Relaxed crystal structures

Cr (Im-3m), relaxed in PBE:
{"group": "Im-3m", "cell": {"a": 2.866}, "sites": [["Cr", "2a", 0, 0, 0]]}

Cr2Al (I4/mmm), relaxed in PBE:
{"group": "I4/mmm", "cell": {"a": 2.982, "c": 8.628}, "sites": [["Al", "2a", 0, 0, 0], ["Cr", "4e", 0, 0, 0.3188]]}

Cr2PdPt (P4/mmm), relaxed in PBE:
{"group": "P4/mmm", "cell": {"a": 3.853, "c": 3.839}, "sites": [["Cr", "2e", 0, 0.5, 0.5], ["Pt", "1a", 0, 0, 0], ["Pd", "1c", 0.5, 0.5, 0]]}

Cr2PtZn (P4/mmm), relaxed in PBE:
{"group": "P4/mmm", "cell": {"a": 3.704, "c": 4.109}, "sites": [["Cr", "2e", 0, 0.5, 0.5], ["Pt", "1a", 0, 0, 0], ["Zn", "1c", 0.5, 0.5, 0]]}

Cr2PtAu (Cmmm), relaxed in PBE:
{"group": "Cmmm", "cell": {"a": 5.554, "b": 7.81, "c": 2.783}, "sites": [["Cr", "4e", 0.25, 0.25, 0], ["Pt", "2c", 0.5, 0, 0.5], ["Au", "2d", 0, 0, 0.5]]}

Cr2PtAu (P4/mmm), relaxed in PBE:
{"group": "P4/mmm", "cell": {"a": 2.787, "c": 7.785}, "sites": [["Pt", "1a", 0, 0, 0], ["Au", "1b", 0, 0, 0.5], ["Cr", "2h", 0.5, 0.5, 0.2412]]}

Cr2As (P4/nmm), relaxed in PBE:
{"group": "P4/nmm", "origin": 2, "cell": {"a": 3.574, "c": 6.309}, "sites": [["Cr", "2a", 0.75, 0.25, 0], ["Cr", "2c", 0.25, 0.25, 0.3352], ["As", "2c", 0.25, 0.25, 0.7224]]}

Cr2PtAu (I4/mmm), relaxed in PBE:
{"group": "I4/mmm", "cell": {"a": 3.93, "c": 7.821}, "sites": [["Pt", "2a", 0, 0, 0], ["Au", "2b", 0, 0, 0.5], ["Cr", "4d", 0, 0.5, 0.25]]}

Cr2PtAu (Pmmm), relaxed in PBE:
{"group": "Pmmm", "cell": {"a": 5.572, "b": 2.781, "c": 3.903}, "sites": [["Pt", "1a", 0, 0, 0], ["Au", "1b", 0.5, 0, 0], ["Cr", "2l", 0.2366, 0.5, 0.5]]}
